Relaxed structures from a DFT study of Ti on Mo's site beside an adatom of H in free-standing monolayer 2H-MoS2

They can include metastable forms and reference structures, such as a clean host or a free molecule. Learned potentials proposed many of the starting structures, and made any amorphous part.

A slab (HMo35S72Ti, charge -1), relaxed in HSE06:
109
Lattice="18.902 0 0 -9.451 16.3696 0 0 0 19" pbc="T T F"
S 0.006 1.842 7.348
S 6.301 1.816 7.345
S 9.45 1.818 7.345
S 4.723 4.548 7.345
S 7.874 4.546 7.345
S 11.025 4.547 7.347
S -1.576 4.557 7.348
S 1.577 4.56 7.342
S 14.175 4.551 7.35
S -3.149 7.28 7.343
S 0 7.281 7.342
S 3.149 7.279 7.342
S 6.299 7.274 7.345
S 9.45 7.274 7.347
S 12.602 7.276 7.346
S -4.721 10.003 7.344
S -1.573 10.005 7.341
S 1.575 10.005 7.341
S 4.721 9.999 7.344
S -6.292 12.726 7.348
S -3.145 12.729 7.343
S 0.001 12.73 7.341
S 3.148 12.731 7.346
S 6.293 12.717 7.343
S -7.851 15.452 7.348
S -4.712 15.455 7.342
S -1.571 15.456 7.342
S 1.569 15.458 7.344
S 4.709 15.46 7.343
S 3.15 1.818 7.353
S 12.598 1.818 7.353
S 15.746 1.83 7.357
S 7.873 10.001 7.353
S 11.029 10.001 7.35
S 9.458 12.721 7.357
S 7.883 15.463 7.416
Ti 0.076 0.042 8.896
Mo 15.685 0.023 8.906
Mo 4.729 2.729 8.892
Mo 7.875 2.727 8.892
Mo 11.022 2.728 8.895
Mo 14.17 2.737 8.9
Mo -1.59 2.75 8.9
Mo 1.589 2.757 8.896
Mo -3.15 5.469 8.894
Mo 0.002 5.469 8.893
Mo 3.15 5.467 8.891
Mo 6.299 5.456 8.892
Mo 9.449 5.455 8.893
Mo 12.599 5.459 8.894
Mo -4.722 8.187 8.893
Mo -1.574 8.19 8.891
Mo 1.575 8.19 8.89
Mo 4.722 8.184 8.892
Mo 7.873 8.18 8.895
Mo 11.027 8.182 8.894
Mo -6.29 10.907 8.895
Mo -3.145 10.912 8.891
Mo 0.001 10.914 8.89
Mo 3.146 10.91 8.892
Mo 6.286 10.903 8.899
Mo 9.455 10.903 8.901
Mo -7.864 13.617 8.901
Mo -4.713 13.637 8.894
Mo -1.57 13.638 8.89
Mo 1.571 13.639 8.892
Mo 4.72 13.638 8.895
Mo 7.862 13.571 8.906
Mo -6.268 16.366 8.896
Mo -3.14 16.364 8.892
Mo -0.002 16.367 8.892
Mo 3.135 16.362 8.898
S 7.88 15.462 10.338
S 3.155 1.821 10.437
S 6.302 1.816 10.438
S 9.447 1.817 10.44
S 12.591 1.819 10.443
S 15.744 1.843 10.448
S 0.011 1.854 10.448
S 4.723 4.549 10.438
S 7.873 4.545 10.438
S 11.024 4.548 10.44
S -1.575 4.564 10.444
S 1.579 4.565 10.444
S 14.174 4.558 10.443
S -3.147 7.283 10.441
S 0.001 7.284 10.44
S 3.147 7.28 10.44
S 6.297 7.272 10.44
S 9.45 7.272 10.441
S 12.603 7.277 10.44
S -4.717 10.002 10.442
S -1.571 10.005 10.439
S 1.573 10.004 10.439
S 4.714 9.995 10.443
S 7.871 9.994 10.444
S 11.034 9.996 10.443
S -6.285 12.723 10.445
S -3.142 12.728 10.44
S 0 12.729 10.439
S 3.144 12.728 10.439
S 9.468 12.713 10.449
S -7.839 15.452 10.449
S -4.706 15.455 10.445
S -1.572 15.455 10.44
S 1.562 15.455 10.443
S 6.279 12.708 10.454
S 4.695 15.453 10.454
H 7.656 15.331 11.659

A slab (HMo35S72Ti, charge -1), relaxed in HSE06:
109
Lattice="18.902 0 0 -9.451 16.3696 0 0 0 19" pbc="T T F"
S 3.144 1.821 7.819
S 6.298 1.818 7.792
S 9.451 1.817 7.784
S 12.604 1.818 7.793
S 15.758 1.821 7.819
S -1.576 4.537 7.81
S 1.576 4.537 7.81
S 4.723 4.546 7.795
S 7.875 4.547 7.784
S 11.028 4.547 7.784
S 14.18 4.546 7.795
S -3.147 7.274 7.787
S 0 7.263 7.796
S 3.148 7.273 7.787
S 6.299 7.275 7.782
S 9.451 7.277 7.78
S 12.603 7.275 7.782
S -4.721 10.002 7.779
S -1.573 9.999 7.782
S 1.573 9.999 7.782
S 4.721 10.002 7.779
S 7.874 10.006 7.781
S 11.028 10.006 7.781
S -6.295 12.73 7.784
S -3.148 12.73 7.783
S 0 12.728 7.781
S 3.148 12.73 7.783
S 6.296 12.73 7.784
S 9.451 12.739 7.793
S -7.87 15.461 7.805
S -4.723 15.462 7.794
S -1.574 15.457 7.783
S 1.574 15.457 7.783
S 4.723 15.462 7.794
S 7.87 15.461 7.805
S 0 1.827 7.856
Mo 4.733 2.732 9.35
Mo 7.879 2.728 9.333
Mo 11.024 2.728 9.333
Mo 14.169 2.732 9.35
Mo -3.154 5.467 9.345
Mo 3.154 5.467 9.345
Mo 6.303 5.459 9.333
Mo 9.451 5.458 9.329
Mo 12.599 5.46 9.333
Mo -4.724 8.187 9.33
Mo -1.575 8.186 9.335
Mo 1.575 8.186 9.335
Mo 4.724 8.187 9.33
Mo 7.875 8.186 9.327
Mo 11.027 8.186 9.327
Mo -6.292 10.909 9.329
Mo -3.146 10.91 9.329
Mo 0 10.91 9.329
Mo 3.146 10.91 9.329
Mo 6.292 10.909 9.329
Mo 9.451 10.911 9.33
Mo -7.865 13.621 9.34
Mo -4.718 13.636 9.335
Mo -1.572 13.637 9.33
Mo 1.572 13.637 9.33
Mo 4.718 13.636 9.335
Mo 7.865 13.621 9.34
Mo -3.141 16.364 9.337
Mo 0 16.366 9.331
Mo 3.141 16.364 9.337
Ti 9.451 16.353 9.343
Mo 3.174 0.006 9.354
Mo 15.728 0.006 9.354
Mo 1.605 2.746 9.384
Mo 17.298 2.747 9.384
Mo 0 5.456 9.355
S 3.181 1.815 10.909
S 6.314 1.816 10.885
S 9.451 1.816 10.879
S 12.588 1.816 10.885
S 15.721 1.815 10.909
S 7.879 4.549 10.878
S 11.023 4.549 10.878
S -1.594 4.58 10.91
S 1.595 4.58 10.91
S 4.736 4.557 10.889
S 14.167 4.557 10.889
S -3.154 7.288 10.884
S 0 7.284 10.889
S 3.154 7.288 10.884
S 6.303 7.28 10.876
S 9.451 7.279 10.874
S 12.6 7.28 10.876
S -4.721 10.003 10.877
S -1.573 10.005 10.879
S 1.574 10.005 10.879
S 4.722 10.003 10.877
S 7.873 10.003 10.874
S 11.029 10.003 10.874
S -6.29 12.719 10.883
S -3.144 12.726 10.878
S 0 12.727 10.877
S 3.144 12.726 10.878
S 6.29 12.719 10.883
S 9.451 12.724 10.881
S -7.842 15.435 10.896
S 7.842 15.435 10.896
S -4.707 15.451 10.89
S -1.569 15.453 10.881
S 1.569 15.453 10.881
S 4.707 15.451 10.89
S 0 1.985 11.037
H -0.001 0.575 11.221

A slab (HMo35S72Ti, charge -2, net moment 1 μB), relaxed in r2SCAN+rVV10:
109
Lattice="19.0338 0 0 -9.5169 16.4837 0 0 0 19" pbc="T T F"
S 6.341 1.828 7.347
S 9.514 1.829 7.348
S 0.005 1.854 7.346
S -1.586 4.59 7.347
S 1.587 4.591 7.343
S 4.754 4.576 7.347
S 7.928 4.576 7.347
S 11.1 4.578 7.349
S -3.172 7.33 7.345
S 0 7.33 7.344
S 3.171 7.329 7.344
S 6.342 7.323 7.348
S 9.516 7.323 7.349
S 12.691 7.326 7.348
S -4.754 10.07 7.345
S -1.585 10.073 7.344
S 1.583 10.073 7.344
S 4.753 10.066 7.347
S -6.334 12.814 7.347
S -3.168 12.817 7.344
S -0.001 12.817 7.344
S 3.168 12.817 7.347
S 6.332 12.803 7.34
S -7.908 15.559 7.346
S -4.747 15.561 7.343
S -1.584 15.564 7.344
S 1.578 15.566 7.347
S 4.738 15.565 7.34
S 3.17 1.829 7.352
S 12.687 1.832 7.354
S 15.856 1.846 7.351
S 14.274 4.582 7.35
S 7.931 10.07 7.354
S 11.106 10.069 7.35
S 9.528 12.807 7.351
S 7.933 15.568 7.413
Ti 0.075 0.042 8.898
Mo 15.789 0.029 8.905
Mo 4.756 2.745 8.9
Mo 7.927 2.744 8.9
Mo 11.098 2.746 8.902
Mo 1.597 2.773 8.902
Mo 14.273 2.755 8.906
Mo 17.434 2.768 8.904
Mo -3.171 5.505 8.902
Mo 0.002 5.505 8.9
Mo 3.169 5.503 8.899
Mo 6.341 5.492 8.9
Mo 9.514 5.492 8.901
Mo 12.687 5.497 8.902
Mo -4.756 8.242 8.9
Mo -1.585 8.244 8.899
Mo 1.585 8.244 8.899
Mo 4.754 8.238 8.9
Mo 7.928 8.236 8.902
Mo 11.105 8.238 8.902
Mo -6.334 10.984 8.902
Mo -3.169 10.987 8.899
Mo -0.001 10.988 8.898
Mo 3.166 10.986 8.899
Mo 6.332 10.98 8.904
Mo 9.523 10.982 8.906
Mo -4.747 13.731 8.9
Mo -1.584 13.733 8.899
Mo 1.581 13.731 8.899
Mo 4.752 13.732 8.899
Mo 7.921 13.658 8.905
Mo 11.115 13.713 8.904
Mo -6.316 16.479 8.902
Mo -3.166 16.476 8.9
Mo -0.005 16.481 8.9
Mo 3.159 16.476 8.904
S 7.932 15.568 10.333
S 3.173 1.831 10.451
S 6.342 1.827 10.452
S 9.512 1.828 10.454
S 12.682 1.833 10.455
S 0.008 1.861 10.459
S 15.855 1.853 10.461
S -1.585 4.594 10.457
S 1.588 4.595 10.458
S 4.754 4.577 10.452
S 7.927 4.576 10.453
S 11.1 4.579 10.454
S 14.274 4.587 10.455
S -3.171 7.332 10.456
S 0 7.332 10.454
S 3.17 7.329 10.455
S 6.34 7.322 10.454
S 9.516 7.322 10.454
S 12.692 7.327 10.455
S -4.752 10.07 10.456
S -1.584 10.074 10.453
S 1.582 10.073 10.453
S 4.748 10.063 10.455
S 7.929 10.065 10.455
S 11.111 10.066 10.456
S -6.33 12.813 10.457
S -3.167 12.816 10.454
S -0.002 12.816 10.453
S 3.166 12.816 10.451
S 6.324 12.799 10.464
S 9.534 12.803 10.461
S -7.901 15.559 10.459
S -4.743 15.56 10.458
S -1.584 15.563 10.455
S 1.573 15.563 10.455
S 4.73 15.56 10.464
H 7.71 15.44 11.66

A slab (HMo35S72Ti, charge -2, net moment 1 μB), relaxed in r2SCAN+rVV10:
109
Lattice="19.0338 0 0 -9.5169 16.4837 0 0 0 19" pbc="T T F"
S 4.724 15.544 7.347
S 0.004 1.821 7.42
S 3.163 1.826 7.404
S 6.337 1.827 7.385
S 9.51 1.828 7.373
S 12.686 1.831 7.369
S 15.862 1.858 7.359
S -1.579 4.585 7.388
S 1.585 4.584 7.393
S 4.751 4.578 7.392
S 7.924 4.579 7.383
S 11.101 4.583 7.375
S 14.278 4.593 7.374
S -3.166 7.332 7.382
S 0.003 7.331 7.389
S 3.17 7.331 7.392
S 6.341 7.329 7.392
S 9.514 7.331 7.387
S 12.691 7.332 7.381
S -4.753 10.075 7.384
S -1.582 10.073 7.383
S 1.588 10.073 7.388
S 4.759 10.077 7.398
S 7.927 10.08 7.402
S 11.105 10.078 7.394
S -6.341 12.818 7.395
S -3.169 12.815 7.384
S 0 12.813 7.379
S 3.175 12.813 7.39
S 6.356 12.821 7.416
S 9.512 12.829 7.425
S -7.931 15.565 7.426
S -4.754 15.559 7.387
S -1.589 15.559 7.376
S 1.57 15.556 7.366
S 7.935 15.561 7.471
Mo 15.782 0.03 8.876
Mo 4.758 2.746 8.946
Mo 7.929 2.743 8.933
Mo 11.099 2.746 8.923
Mo 14.273 2.759 8.921
Mo -3.17 5.506 8.937
Mo 0 5.507 8.948
Mo 3.168 5.504 8.948
Mo 6.341 5.494 8.942
Mo 9.516 5.494 8.935
Mo 12.69 5.498 8.931
Mo -4.753 8.244 8.938
Mo -1.584 8.247 8.941
Mo 1.585 8.248 8.947
Mo 4.755 8.244 8.949
Mo 7.929 8.241 8.948
Mo 11.107 8.241 8.941
Mo -6.331 10.984 8.947
Mo -3.165 10.986 8.94
Mo 0.001 10.988 8.941
Mo 3.166 10.987 8.949
Mo -4.745 13.728 8.947
Mo -1.582 13.73 8.936
Mo 1.579 13.732 8.934
Mo 4.752 13.734 8.949
Mo -3.164 16.473 8.939
Mo -0.004 16.477 8.928
Mo 3.15 16.471 8.916
Ti 0.021 0.004 9.003
Mo -1.597 2.765 8.951
Mo 1.594 2.769 8.959
Mo 6.337 10.986 8.963
Mo 9.522 10.979 8.958
Mo -7.91 13.712 8.969
Mo 7.932 13.703 9.005
Mo -6.313 16.478 8.956
S 3.175 1.832 10.504
S 6.349 1.826 10.493
S 9.519 1.828 10.482
S 12.687 1.827 10.469
S 15.854 1.827 10.476
S 0 1.859 10.522
S -1.591 4.591 10.501
S 1.585 4.595 10.51
S 4.757 4.579 10.499
S 7.932 4.574 10.49
S 11.105 4.573 10.483
S 14.275 4.58 10.485
S -3.17 7.33 10.496
S -0.002 7.334 10.502
S 3.169 7.331 10.504
S 6.343 7.322 10.501
S 9.52 7.321 10.494
S 12.694 7.323 10.491
S -4.747 10.068 10.499
S -1.583 10.074 10.498
S 1.581 10.076 10.504
S 4.748 10.069 10.509
S 7.93 10.064 10.511
S 11.116 10.063 10.502
S -6.32 12.806 10.513
S -3.16 12.815 10.498
S 0.001 12.819 10.494
S 3.162 12.823 10.498
S 6.317 12.807 10.529
S 9.539 12.791 10.525
S -7.885 15.557 10.524
S -4.735 15.559 10.506
S -1.579 15.562 10.491
S 1.579 15.566 10.485
S 4.741 15.581 10.479
S 8.015 15.496 10.687
H 8.849 14.962 11.653

A slab (HMo35S72Ti, charge -2, net moment 1 μB), relaxed in r2SCAN+rVV10:
109
Lattice="19.0338 0 0 -9.5169 16.4837 0 0 0 19" pbc="T T F"
S 0.006 1.833 7.802
S 3.174 1.823 7.813
S 6.343 1.829 7.794
S 9.52 1.828 7.782
S 12.697 1.827 7.781
S 15.871 1.825 7.791
S -1.581 4.581 7.782
S 1.591 4.578 7.79
S 4.759 4.573 7.791
S 7.934 4.576 7.783
S 11.107 4.576 7.779
S 14.283 4.574 7.781
S -3.169 7.328 7.779
S 0.003 7.325 7.781
S 3.175 7.326 7.781
S 6.346 7.325 7.783
S 9.52 7.324 7.783
S 12.694 7.325 7.782
S -4.756 10.073 7.786
S -1.585 10.075 7.781
S 1.586 10.073 7.779
S 4.759 10.071 7.782
S 7.936 10.076 7.791
S 11.105 10.076 7.794
S -6.349 12.823 7.806
S -3.18 12.825 7.795
S -0.001 12.818 7.781
S 3.174 12.818 7.781
S 6.347 12.817 7.791
S 9.524 12.823 7.813
S -4.762 15.57 7.806
S -1.585 15.566 7.786
S 1.586 15.564 7.779
S 4.759 15.562 7.782
S 7.932 15.562 7.802
S -7.92 15.562 7.853
Mo 15.844 -0.001 9.345
Ti 19.023 0.006 9.345
Mo 7.937 2.745 9.338
Mo 11.108 2.744 9.332
Mo 14.281 2.744 9.336
Mo -1.595 2.763 9.345
Mo -3.166 5.499 9.334
Mo 0.002 5.5 9.339
Mo 3.173 5.502 9.341
Mo 6.348 5.495 9.337
Mo 9.522 5.492 9.334
Mo 12.695 5.491 9.332
Mo -4.753 8.239 9.335
Mo -1.584 8.243 9.333
Mo 1.588 8.243 9.334
Mo 4.759 8.241 9.335
Mo 7.932 8.238 9.337
Mo 11.107 8.237 9.338
Mo -6.336 10.981 9.349
Mo -3.168 10.987 9.34
Mo 0.002 10.988 9.334
Mo 3.172 10.987 9.334
Mo 6.339 10.984 9.341
Mo -1.583 13.733 9.34
Mo 1.586 13.733 9.333
Mo 4.755 13.732 9.339
Mo -3.16 16.48 9.349
Mo 0.005 16.48 9.335
Mo 3.171 16.475 9.334
Mo 3.206 0.017 9.384
Mo 4.764 2.749 9.353
Mo 1.605 2.761 9.356
Mo 9.518 10.983 9.353
Mo -4.756 13.735 9.358
Mo 7.929 13.713 9.356
Mo 11.104 13.699 9.384
S 6.358 1.834 10.898
S 9.525 1.828 10.887
S 12.693 1.827 10.886
S 15.86 1.832 10.894
S -0.001 1.868 10.904
S 3.186 1.856 10.92
S -1.587 4.591 10.895
S 1.589 4.596 10.9
S 4.764 4.588 10.895
S 7.938 4.579 10.888
S 11.108 4.575 10.885
S 14.281 4.577 10.886
S -3.168 7.327 10.888
S 0.002 7.33 10.888
S 3.174 7.332 10.891
S 6.345 7.326 10.889
S 9.52 7.32 10.888
S 12.696 7.32 10.887
S -4.747 10.061 10.894
S -1.58 10.072 10.889
S 1.586 10.073 10.887
S 4.754 10.068 10.891
S 7.926 10.064 10.895
S 11.108 10.06 10.899
S -6.324 12.788 10.919
S -3.163 12.815 10.898
S 0.004 12.816 10.889
S 3.169 12.817 10.889
S 6.331 12.809 10.9
S 9.502 12.797 10.92
S -4.72 15.566 10.919
S -1.57 15.564 10.894
S 1.587 15.564 10.888
S 4.747 15.562 10.895
S 7.899 15.55 10.904
S -7.792 15.489 11.039
H -9.015 16.202 11.221

A slab (HMo35S72Ti, net moment 1 μB), relaxed in r2SCAN+rVV10:
109
Lattice="19.0338 0 0 -9.5169 16.4837 0 0 0 19" pbc="T T F"
S 3.176 1.833 7.947
S 6.348 1.83 7.944
S 9.513 1.832 7.943
S 12.675 1.835 7.944
S 0.022 1.872 7.938
S 15.819 1.857 7.924
S -1.59 4.592 7.94
S 1.594 4.602 7.943
S 4.76 4.581 7.945
S 7.929 4.58 7.944
S 11.097 4.582 7.943
S 14.265 4.59 7.943
S -3.172 7.328 7.943
S 0 7.332 7.943
S 3.174 7.333 7.941
S 6.344 7.326 7.943
S 9.515 7.327 7.944
S 12.687 7.33 7.943
S -4.75 10.068 7.943
S -1.581 10.072 7.942
S 1.587 10.073 7.942
S 4.753 10.068 7.942
S 7.931 10.071 7.945
S 11.106 10.072 7.943
S -6.322 12.804 7.944
S -3.159 12.814 7.941
S 0.004 12.818 7.942
S 3.167 12.818 7.943
S 6.324 12.8 7.942
S 7.907 15.527 7.941
S -4.736 15.56 7.945
S -1.577 15.564 7.942
S 1.585 15.567 7.943
S 4.745 15.566 7.939
S 9.519 12.821 7.951
S -7.905 15.552 7.961
Ti -0.003 0.01 9.5
Mo 9.519 0 9.5
Mo 12.683 0.001 9.5
H 17.39 0.948 9.501
Mo 4.762 2.746 9.5
Mo 7.93 2.748 9.5
Mo -1.595 2.775 9.5
Mo 1.612 2.782 9.5
Mo 11.094 2.75 9.5
Mo 14.252 2.762 9.5
Mo -3.176 5.5 9.5
Mo -0.002 5.503 9.5
Mo 3.177 5.508 9.5
Mo 6.345 5.496 9.5
Mo 9.514 5.496 9.5
Mo 12.682 5.501 9.5
Mo -4.757 8.24 9.5
Mo -1.585 8.244 9.5
Mo 1.588 8.245 9.5
Mo 4.757 8.242 9.5
Mo 7.929 8.241 9.5
Mo 11.102 8.243 9.5
Mo -6.336 10.977 9.5
Mo -3.164 10.985 9.5
Mo 0.003 10.988 9.5
Mo 3.17 10.987 9.5
Mo 6.336 10.977 9.5
Mo 9.52 10.988 9.5
Mo -7.897 13.72 9.5
Mo -4.739 13.727 9.5
Mo -1.578 13.733 9.5
Mo 1.585 13.735 9.5
Mo 4.749 13.734 9.5
Mo 7.903 13.696 9.5
Mo -6.319 16.472 9.5
Mo -3.157 16.481 9.5
Mo 6.316 16.478 9.5
S 9.519 12.821 11.049
S -7.905 15.552 11.039
S 3.176 1.833 11.053
S 6.348 1.83 11.056
S 9.513 1.832 11.056
S 12.675 1.835 11.056
S 0.022 1.872 11.062
S 15.819 1.857 11.076
S -1.59 4.592 11.06
S 1.594 4.602 11.057
S 4.76 4.581 11.055
S 7.929 4.58 11.056
S 11.097 4.582 11.056
S 14.265 4.59 11.057
S -3.172 7.328 11.057
S 0 7.332 11.057
S 3.174 7.333 11.058
S 6.344 7.326 11.056
S 9.515 7.327 11.056
S 12.687 7.33 11.057
S -4.75 10.068 11.057
S -1.581 10.072 11.057
S 1.586 10.073 11.057
S 4.753 10.068 11.058
S 7.931 10.071 11.055
S 11.106 10.072 11.057
S -6.322 12.804 11.056
S -3.159 12.814 11.058
S 0.004 12.818 11.057
S 3.167 12.818 11.057
S 6.324 12.8 11.059
S 7.907 15.528 11.059
S -4.735 15.56 11.055
S -1.577 15.564 11.057
S 1.584 15.567 11.057
S 4.745 15.566 11.06

A slab (HMo35S72Ti, net moment 1 μB), relaxed in HSE06:
109
Lattice="18.902 0 0 -9.451 16.3696 0 0 0 19" pbc="T T F"
S 15.709 1.844 7.933
S 0.018 1.858 7.939
S -1.579 4.56 7.948
S 3.15 7.28 7.95
S -6.27 12.713 7.947
S 6.272 12.71 7.946
S 4.709 15.458 7.946
S 3.159 1.823 7.952
S 6.305 1.818 7.953
S 9.446 1.82 7.952
S 12.586 1.823 7.952
S 7.874 4.549 7.952
S 1.582 4.562 7.952
S 4.727 4.55 7.954
S 11.02 4.551 7.952
S 14.166 4.559 7.952
S -3.15 7.277 7.952
S 0 7.278 7.952
S 6.299 7.276 7.952
S 9.448 7.277 7.953
S 12.598 7.279 7.952
S -4.718 9.998 7.952
S -1.571 10.002 7.951
S 1.574 10.003 7.951
S 4.718 9.997 7.95
S 7.875 10.002 7.953
S 11.028 10.002 7.951
S -3.137 12.727 7.95
S 0.002 12.729 7.951
S 3.142 12.729 7.951
S 9.454 12.737 7.965
S -7.848 15.44 7.967
S 7.852 15.421 7.954
S -4.707 15.458 7.953
S -1.568 15.458 7.95
S 1.571 15.459 7.951
Ti 0.016 0.031 9.5
Mo 3.175 0.004 9.5
Mo 9.452 0 9.5
Mo 12.593 0 9.5
H 17.267 0.939 9.501
Mo 1.605 2.75 9.5
Mo 4.731 2.729 9.5
Mo 7.875 2.73 9.5
Mo 11.016 2.731 9.5
Mo 14.152 2.744 9.5
Mo -1.589 2.758 9.5
Mo -3.154 5.462 9.5
Mo -0.002 5.462 9.5
Mo 3.153 5.468 9.5
Mo 6.301 5.459 9.5
Mo 9.447 5.459 9.5
Mo 12.594 5.464 9.5
Mo -4.725 8.183 9.5
Mo -1.574 8.186 9.5
Mo 1.576 8.186 9.5
Mo 4.723 8.184 9.5
Mo 7.873 8.185 9.5
Mo 11.025 8.187 9.5
Mo -6.292 10.902 9.5
Mo -3.142 10.91 9.5
Mo 0.002 10.912 9.5
Mo 3.146 10.911 9.5
Mo 6.29 10.902 9.5
Mo 9.454 10.911 9.5
Mo -7.824 13.619 9.5
Mo -4.707 13.633 9.5
Mo -1.568 13.639 9.5
Mo 1.572 13.641 9.5
Mo 4.713 13.64 9.5
Mo 7.83 13.599 9.5
Mo -3.136 16.367 9.5
Mo 6.265 16.366 9.5
S 3.159 1.823 11.049
S 6.305 1.818 11.048
S 9.446 1.82 11.049
S 12.586 1.823 11.048
S 7.874 4.549 11.049
S 1.582 4.562 11.049
S 4.727 4.55 11.047
S 11.02 4.551 11.048
S 14.166 4.559 11.049
S -3.15 7.277 11.049
S 0 7.278 11.049
S 6.299 7.276 11.049
S 9.448 7.277 11.048
S 12.598 7.279 11.049
S -4.718 9.998 11.049
S -1.571 10.002 11.05
S 1.574 10.003 11.049
S 4.718 9.997 11.05
S 7.875 10.002 11.048
S 11.028 10.003 11.049
S 0.002 12.729 11.049
S 3.142 12.729 11.049
S 9.454 12.737 11.036
S -7.849 15.441 11.033
S 7.852 15.421 11.046
S -4.707 15.458 11.048
S 1.571 15.46 11.049
S 15.709 1.844 11.067
S 0.018 1.858 11.061
S -1.579 4.56 11.052
S 3.15 7.28 11.051
S -6.27 12.714 11.053
S -3.137 12.727 11.05
S 6.272 12.71 11.055
S -1.568 15.458 11.05
S 4.709 15.458 11.054

A slab (HMo35S72Ti, charge +2, net moment 3 μB), relaxed in rev-vdW-DF2:
109
Lattice="19.0201 0 0 -9.5101 16.4719 0 0 0 19" pbc="T T F"
S 3.173 1.832 7.308
S 6.345 1.832 7.299
S 9.508 1.831 7.297
S 12.67 1.832 7.308
S 15.842 1.834 7.314
S 0.007 1.868 7.32
S -1.593 4.601 7.299
S 1.593 4.605 7.297
S 4.76 4.579 7.299
S 7.924 4.575 7.297
S 11.09 4.576 7.299
S 14.256 4.578 7.3
S -3.173 7.327 7.296
S 0.001 7.331 7.296
S 3.172 7.329 7.297
S 6.34 7.319 7.298
S 9.507 7.317 7.299
S 12.677 7.319 7.295
S -4.751 10.061 7.297
S -1.583 10.068 7.295
S 1.586 10.069 7.299
S 4.751 10.059 7.304
S 7.921 10.057 7.309
S 11.093 10.057 7.301
S -6.322 12.792 7.3
S -3.161 12.807 7.297
S 0.003 12.81 7.299
S 3.165 12.809 7.309
S 6.319 12.784 7.308
S 9.51 12.802 7.315
S -7.889 15.544 7.321
S -4.726 15.549 7.298
S -1.577 15.554 7.297
S 1.577 15.557 7.303
S 4.721 15.553 7.308
S 7.911 15.549 7.419
Ti 0.076 0.044 8.879
Mo 6.356 0.002 8.87
Mo 9.506 0.001 8.872
Mo 12.659 0.001 8.883
Mo 15.757 0.016 8.895
Mo 4.756 2.746 8.87
Mo 7.928 2.746 8.869
Mo 11.086 2.748 8.873
Mo -1.594 2.786 8.875
Mo 1.6 2.792 8.874
Mo 14.257 2.753 8.878
Mo -0.001 5.505 8.87
Mo 3.18 5.503 8.87
Mo 6.342 5.493 8.869
Mo 9.507 5.489 8.869
Mo 12.674 5.495 8.869
Mo 15.839 5.501 8.87
Mo -1.585 8.241 8.868
Mo 1.586 8.242 8.87
Mo 4.754 8.232 8.873
Mo 7.922 8.227 8.874
Mo 11.096 8.229 8.87
Mo 14.262 8.234 8.867
Mo -3.166 10.978 8.868
Mo 0 10.981 8.87
Mo 3.167 10.976 8.876
Mo 6.33 10.963 8.884
Mo 9.513 10.97 8.879
Mo 12.684 10.966 8.871
Mo 7.892 13.639 8.896
Mo -7.894 13.698 8.876
Mo -4.743 13.718 8.87
Mo -1.58 13.724 8.87
Mo 1.578 13.727 8.875
Mo 4.747 13.722 8.885
Mo -6.292 16.461 8.874
S 7.909 15.548 10.348
S 3.177 1.834 10.437
S 6.346 1.833 10.44
S 9.505 1.832 10.444
S 12.663 1.84 10.447
S 0.009 1.878 10.434
S 15.837 1.857 10.449
S -1.593 4.606 10.443
S 1.594 4.609 10.444
S 4.76 4.58 10.44
S 7.925 4.575 10.44
S 11.09 4.579 10.441
S 14.255 4.588 10.443
S -3.173 7.33 10.439
S -0.001 7.332 10.441
S 3.169 7.327 10.443
S 6.339 7.315 10.445
S 9.511 7.314 10.441
S 12.678 7.319 10.442
S 4.744 10.05 10.45
S 7.925 10.047 10.448
S -4.749 10.059 10.44
S -1.584 10.066 10.441
S 1.58 10.066 10.444
S 11.101 10.051 10.444
S -6.317 12.789 10.444
S -3.16 12.805 10.441
S -0.002 12.808 10.444
S 3.156 12.804 10.448
S -7.878 15.541 10.435
S -4.721 15.548 10.444
S -1.58 15.553 10.443
S 1.565 15.555 10.449
S 6.307 12.772 10.468
S 9.526 12.787 10.451
S 4.703 15.548 10.468
H 7.761 15.46 11.705
